Relaxed structures: C2/m Ni3Sn4(001) on Pm-3m Cu3Au(100)

3 cells of Ni3Sn4(001) on 5 of Cu3Au(100), with [130] along [012]; the film is strained by −2.8% and −2.9% in the plane and +2.9% along its normal. The learned potential PET-MAD placed the film on the substrate, for up to three pairs of terminations. DFT then relaxed up to 6 Å on each side of the interface, with the rest of the substrate held and the rest of the film rigid, and the same atoms of each slab alone.

The interface (20 Au, 60 Cu, 27 Ni and 36 Sn atoms), relaxed in r2SCAN+rVV10:
143
Lattice="3.726 7.4519 0 -7.4519 3.726 0 0 0 43.2" pbc="T T F"
Au -3.728 3.723 7.381
Au -0.002 3.723 7.381
Au -3.728 7.449 7.381
Au -0.002 7.449 7.381
Au 3.724 7.449 7.381
Cu -1.863 1.86 7.519
Cu -5.588 5.586 7.519
Cu -1.863 5.586 7.519
Cu 1.864 5.586 7.519
Cu -1.863 9.312 7.519
Cu -3.723 1.861 9.24
Cu 0.003 1.861 9.24
Cu -5.589 3.723 9.239
Cu -1.863 3.723 9.239
Cu -3.723 5.587 9.24
Cu 0.003 5.587 9.24
Cu -5.589 7.449 9.239
Cu -1.863 7.449 9.239
Cu 1.863 7.449 9.239
Cu -3.723 9.313 9.24
Cu -1.864 1.862 11.089
Au -3.727 3.725 11.1
Au -0.001 3.726 11.1
Cu -5.59 5.588 11.089
Cu -1.864 5.588 11.089
Cu 1.862 5.588 11.089
Au -3.727 7.452 11.1
Au -0.001 7.452 11.1
Au 3.725 7.452 11.1
Cu -1.864 9.314 11.089
Cu -3.726 1.863 12.942
Cu 0 1.863 12.942
Cu -5.589 3.726 12.942
Cu -1.863 3.726 12.942
Cu 1.863 3.726 12.942
Cu -3.726 5.589 12.942
Cu 0 5.589 12.942
Cu -1.863 7.452 12.942
Cu 1.863 7.452 12.942
Cu -3.726 9.315 12.942
Au 0 0 14.805
Cu -1.863 1.863 14.805
Au -3.726 3.726 14.805
Au 0 3.726 14.805
Cu -5.589 5.589 14.805
Cu -1.863 5.589 14.805
Cu 1.863 5.589 14.805
Au -3.726 7.452 14.805
Au 0 7.452 14.805
Cu -1.863 9.315 14.805
Cu -3.711 1.875 16.703
Cu -0.023 1.892 16.658
Cu -5.539 3.697 16.656
Cu -1.883 3.738 16.711
Cu 1.847 3.738 16.67
Cu -3.689 5.552 16.697
Cu -0.028 5.601 16.674
Cu -1.875 7.421 16.698
Cu 1.867 7.468 16.679
Cu -3.719 9.283 16.688
Cu -5.607 5.593 18.393
Cu -1.818 1.884 18.546
Au -7.358 3.74 18.476
Cu 1.834 5.609 18.451
Cu -1.855 9.269 18.513
Au -0.034 3.778 18.577
Au -3.764 7.343 18.574
Au 0.006 7.465 18.56
Au -3.746 3.71 18.665
Cu -1.868 5.617 18.679
Cu -3.841 9.26 20.152
Cu 2.036 7.466 20.274
Cu 0.356 1.798 20.385
Cu 1.707 3.906 20.41
Cu -1.813 3.81 20.464
Cu -4.324 5.472 20.536
Cu -1.901 7.684 20.483
Cu 0.215 9.204 20.489
Cu -0.032 5.856 20.614
Cu -5.567 3.209 20.66
Sn -1.369 2.005 22.329
Ni -3.568 3.513 22.276
Sn -2.343 5.814 22.299
Ni -4.561 7.168 22.419
Ni 1.357 7.083 22.481
Sn -3.764 9.615 22.553
Sn -5.694 4.882 22.824
Sn 0.65 4.671 22.901
Sn -0.678 8.563 22.91
Ni -1.546 4.029 23.959
Ni -0.329 0.401 24.064
Ni -2.743 7.784 24.055
Sn -3.779 3.378 24.89
Sn -4.956 7.045 24.965
Sn 1.193 7.054 24.978
Sn -0.601 2.35 25.608
Sn -1.801 6.016 25.571
Sn -3.056 9.791 25.614
Ni -5.816 4.734 25.698
Ni 0.419 4.705 25.704
Ni -0.838 8.467 25.713
Ni -4.88 2.959 27.387
Ni 1.33 2.959 27.387
Ni 0.088 6.685 27.387
Sn -2.64 1.639 27.503
Sn -3.882 5.365 27.503
Sn 2.328 5.365 27.503
Sn -6.917 4.356 28.157
Sn -0.707 4.356 28.157
Sn -1.949 8.082 28.157
Ni -2.864 3.649 29.121
Ni -4.105 7.375 29.121
Ni 2.104 7.375 29.121
Sn -5.019 2.946 30.089
Sn 1.191 2.946 30.089
Sn -0.051 6.671 30.089
Sn -1.84 1.939 30.737
Sn -3.082 5.665 30.737
Sn -4.324 9.391 30.737
Ni -7.055 4.343 30.858
Ni -0.845 4.342 30.858
Ni -2.087 8.068 30.858
Ni 0.099 2.584 32.532
Ni -1.143 6.311 32.532
Ni -2.385 10.036 32.532
Sn -5.141 4.977 32.69
Sn 1.069 4.977 32.69
Sn -0.173 8.703 32.69
Sn -1.959 3.968 33.253
Sn -3.201 7.694 33.253
Sn 3.009 7.694 33.253
Ni -4.155 3.236 34.255
Ni -5.397 6.962 34.255
Ni 0.813 6.962 34.255
Sn -0.064 2.53 35.368
Sn -1.306 6.256 35.368
Sn -2.548 9.982 35.368
Ni -2.181 3.893 35.735
Ni -3.423 7.619 35.735
Ni 2.787 7.619 35.735
Sn -4.342 5.245 35.885
Sn 1.868 5.245 35.885
Sn 0.626 8.971 35.885

The strained slab of C2/m Ni3Sn4(001) alone (27 Ni and 36 Sn atoms), relaxed in r2SCAN+rVV10:
63
Lattice="3.726 7.4519 0 -7.4519 3.726 0 0 0 26.88" pbc="T T F"
Sn -1.346 2.07 6.711
Sn -2.589 5.795 6.711
Sn -3.83 9.521 6.711
Ni -3.501 3.421 6.841
Ni -4.743 7.147 6.841
Ni 1.467 7.147 6.841
Sn -5.602 4.79 7.248
Sn 0.608 4.791 7.249
Sn -0.634 8.516 7.248
Ni -0.293 0.351 8.314
Ni -1.535 4.077 8.314
Ni -2.777 7.803 8.314
Sn -3.73 3.345 9.32
Sn -4.972 7.07 9.32
Sn 1.238 7.071 9.32
Sn -0.564 2.331 9.877
Sn -1.806 6.056 9.877
Sn -3.048 9.782 9.877
Ni -5.805 4.723 10.03
Ni 0.405 4.723 10.03
Ni -0.837 8.448 10.03
Ni -4.853 2.966 11.706
Ni 1.357 2.966 11.706
Ni 0.115 6.692 11.706
Sn -2.613 1.646 11.822
Sn -3.855 5.372 11.822
Sn 2.355 5.372 11.822
Sn -6.89 4.363 12.475
Sn -0.68 4.363 12.475
Sn -1.922 8.089 12.475
Ni -2.836 3.656 13.44
Ni -4.078 7.382 13.44
Ni 2.132 7.382 13.44
Sn -4.992 2.953 14.408
Sn 1.218 2.953 14.408
Sn -0.024 6.678 14.408
Sn -1.813 1.946 15.055
Sn -3.055 5.672 15.055
Sn -4.296 9.398 15.055
Ni -7.028 4.349 15.176
Ni -0.818 4.349 15.176
Ni -2.06 8.075 15.176
Ni 0.126 2.591 16.851
Ni -1.116 6.317 16.851
Ni -2.358 10.043 16.851
Sn -5.114 4.984 17.009
Sn 1.096 4.984 17.009
Sn -0.146 8.71 17.009
Sn -1.932 3.975 17.572
Sn -3.174 7.701 17.572
Sn 3.036 7.701 17.572
Ni -4.128 3.243 18.574
Ni -5.37 6.969 18.574
Ni 0.84 6.969 18.574
Sn -0.037 2.537 19.687
Sn -1.279 6.262 19.687
Sn -2.521 9.989 19.687
Ni -2.154 3.9 20.053
Ni -3.396 7.626 20.053
Ni 2.814 7.626 20.053
Sn -4.315 5.252 20.204
Sn 1.895 5.252 20.204
Sn 0.653 8.978 20.204

The interface (20 Au, 60 Cu, 27 Ni and 36 Sn atoms), relaxed in r2SCAN+rVV10:
143
Lattice="3.726 7.4519 0 -7.4519 3.726 0 0 0 43.2" pbc="T T F"
Cu -0.002 1.86 7.291
Cu -5.591 3.721 7.292
Cu -1.865 3.721 7.292
Cu 1.861 3.721 7.292
Cu -3.728 5.586 7.291
Cu -0.002 5.586 7.291
Cu -1.865 7.447 7.292
Cu 1.861 7.447 7.292
Cu -3.728 9.312 7.291
Cu -0.002 9.312 7.291
Au -0.001 0 9.097
Cu -1.865 1.862 9.089
Au -3.727 3.726 9.097
Au -0.001 3.726 9.097
Cu -5.591 5.588 9.089
Cu -1.865 5.588 9.089
Cu 1.861 5.588 9.089
Au -3.727 7.452 9.097
Au -0.001 7.452 9.097
Cu -1.865 9.314 9.089
Cu -0.009 1.862 10.956
Cu -5.59 3.724 10.957
Cu -1.865 3.724 10.957
Cu 1.861 3.724 10.957
Cu -3.735 5.588 10.956
Cu -0.009 5.588 10.956
Cu -1.865 7.45 10.957
Cu 1.861 7.45 10.957
Cu -3.735 9.314 10.956
Cu -0.009 9.314 10.956
Au 0 0 12.808
Cu -1.863 1.863 12.808
Au -3.726 3.726 12.808
Au 0 3.726 12.808
Cu -5.589 5.589 12.808
Cu -1.863 5.589 12.808
Cu 1.863 5.589 12.808
Au -3.726 7.452 12.808
Au 0 7.452 12.808
Cu -1.863 9.315 12.808
Cu -3.726 1.863 14.671
Cu 0 1.863 14.671
Cu -5.589 3.726 14.671
Cu -1.863 3.726 14.671
Cu 1.863 3.726 14.671
Cu -3.726 5.589 14.671
Cu 0 5.589 14.671
Cu -1.863 7.452 14.671
Cu 1.863 7.452 14.671
Cu -3.726 9.315 14.671
Au -0.015 0.01 16.54
Au -3.737 3.713 16.545
Au -0.001 3.718 16.543
Cu -5.598 5.596 16.526
Au 0.019 7.439 16.533
Au -3.72 7.46 16.543
Cu -1.864 9.319 16.543
Cu -1.863 1.857 16.573
Cu -1.861 5.58 16.591
Cu 1.868 5.588 16.559
Cu 0.017 1.867 18.448
Cu -1.871 3.659 18.405
Cu 1.858 3.733 18.442
Cu -5.636 3.771 18.416
Cu -3.8 5.596 18.36
Cu 0.069 5.563 18.432
Cu -1.792 7.479 18.379
Cu -0.011 9.286 18.421
Cu -3.737 9.351 18.407
Cu 1.844 7.438 18.467
Cu -1.868 5.54 19.985
Cu -1.972 1.849 20.231
Au -3.794 3.762 20.24
Au -3.629 7.453 20.192
Cu -1.832 9.339 20.182
Au 0.001 0.056 20.335
Cu 1.886 5.538 20.326
Au -0.021 3.704 20.351
Cu -5.553 5.678 20.391
Au -0.024 7.364 20.408
Ni 1.859 7.186 22.355
Sn -3.407 9.436 22.441
Sn -0.771 2.075 22.549
Sn -2.149 5.826 22.514
Ni -4.443 7.056 22.55
Ni -2.973 3.381 22.587
Sn -5.163 4.667 22.986
Sn 0.989 4.82 22.953
Sn -0.277 8.55 22.97
Ni 0.129 0.276 24.08
Ni -1.088 4.078 24.142
Ni -2.392 7.788 24.116
Sn -4.612 7.024 25.049
Sn 1.611 7.055 24.98
Sn -3.313 3.314 25.084
Sn -0.142 2.287 25.687
Sn -1.399 6.048 25.701
Sn -2.654 9.748 25.7
Ni -5.391 4.681 25.826
Ni 0.822 4.715 25.817
Ni -0.42 8.427 25.811
Ni -4.452 2.937 27.489
Ni -5.694 6.663 27.489
Ni 0.516 6.663 27.489
Sn -2.213 1.616 27.605
Sn -3.455 5.342 27.605
Sn -4.697 9.068 27.605
Sn -6.49 4.333 28.258
Sn -0.28 4.333 28.258
Sn -1.522 8.059 28.258
Ni -2.436 3.627 29.223
Ni -3.678 7.353 29.223
Ni 2.532 7.353 29.223
Sn -4.591 2.923 30.19
Sn -5.833 6.649 30.19
Sn 0.377 6.649 30.19
Sn -1.412 1.916 30.838
Sn -2.654 5.642 30.838
Sn -3.896 9.368 30.838
Ni -6.628 4.32 30.959
Ni -0.418 4.32 30.959
Ni -1.66 8.046 30.959
Ni 0.527 2.562 32.633
Ni -0.716 6.288 32.633
Ni -1.958 10.014 32.633
Sn -4.714 4.955 32.791
Sn 1.496 4.955 32.791
Sn 0.254 8.681 32.791
Sn -0.29 0.22 33.355
Sn -1.532 3.946 33.355
Sn -2.774 7.672 33.355
Ni -3.728 3.214 34.356
Ni -4.97 6.94 34.356
Ni 1.24 6.94 34.356
Sn 0.363 2.507 35.469
Sn -0.879 6.233 35.469
Sn -2.121 9.959 35.469
Ni -1.754 3.871 35.836
Ni -2.996 7.597 35.836
Ni 3.214 7.597 35.836
Sn -2.673 1.497 35.987
Sn -3.915 5.223 35.987
Sn 2.295 5.223 35.987
